Relaxed structures: Fd-3m LiZn(111) on R-3m Ge4As2Te7(0001)

1 cell of LiZn(111) on 1 of Ge4As2Te7(0001), with [1-10] along [1-210]; the film is strained by −3.6% and −3.6% in the plane and +1.3% along its normal. The learned potential PET-MAD placed the film on the substrate, for up to three pairs of terminations. DFT then relaxed up to 6 Å on each side of the interface, with the rest of the substrate held and the rest of the film rigid, and the same atoms of each slab alone.

The interface (2 As, 4 Ge, 8 Li, 7 Te and 8 Zn atoms), relaxed in r2SCAN+rVV10:
29
Lattice="4.1423 0 0 -2.0711 3.5873 0 0 0 50.4" pbc="T T F"
Te 0.001 0.001 7.316
As 0.001 2.392 8.853
Te 2.075 1.198 10.689
Ge 0 0 12.353
Te 0 2.392 14.149
Ge 2.071 1.196 15.862
Te 0 0 17.622
Ge 0 2.392 19.383
Te 2.071 1.196 21.096
Ge 0 0 22.891
Te -0.009 2.396 24.567
As 2.05 1.203 26.279
Te -0.005 0.018 28.022
Li 2.079 1.216 29.518
Zn 0.016 0.019 30.792
Zn 0.007 2.416 31.494
Li 2.083 1.218 32.334
Li 0.017 0.02 33.318
Zn 0.019 2.41 34.17
Zn 2.081 1.22 35.053
Li 0.01 0.024 35.946
Li 0.01 2.415 36.816
Zn 2.081 1.22 37.711
Zn 0.01 0.024 38.617
Li 0.012 2.416 39.373
Li 2.083 1.22 40.342
Zn 0.01 0.024 41.343
Zn 0.009 2.416 41.883
Li 2.082 1.223 43.096

The slab of R-3m Ge4As2Te7(0001) alone (2 As, 4 Ge and 7 Te atoms), relaxed in r2SCAN+rVV10:
13
Lattice="4.1423 0 0 -2.0711 3.5873 0 0 0 34.56" pbc="T T F"
Te 0.001 0.001 6.975
As 0.001 2.392 8.511
Te 2.075 1.198 10.347
Ge 0 0 12.012
Te 0 2.392 13.807
Ge 2.071 1.196 15.52
Te 0 0 17.281
Ge 0 2.392 19.041
Te 2.071 1.196 20.754
Ge 0 0 22.55
Te 0.015 2.383 24.239
As 2.062 1.198 26.085
Te -2.058 3.579 27.6

The strained slab of Fd-3m LiZn(111) alone (8 Li and 8 Zn atoms), relaxed in r2SCAN+rVV10:
16
Lattice="4.1423 0 0 -2.0711 3.5873 0 0 0 26.88" pbc="T T F"
Li 2.088 1.222 6.632
Zn 0.022 0.023 7.84
Zn 0.017 2.417 8.427
Li 2.087 1.222 9.459
Li 0.017 0.027 10.39
Zn 0.014 2.42 11.171
Zn 2.079 1.228 12.111
Li 0.009 0.032 13.005
Li 0.009 2.423 13.875
Zn 2.079 1.228 14.769
Zn 0.009 0.032 15.675
Li 0.011 2.424 16.431
Li 2.082 1.228 17.4
Zn 0.008 0.032 18.401
Zn 0.008 2.424 18.941
Li 2.081 1.231 20.154
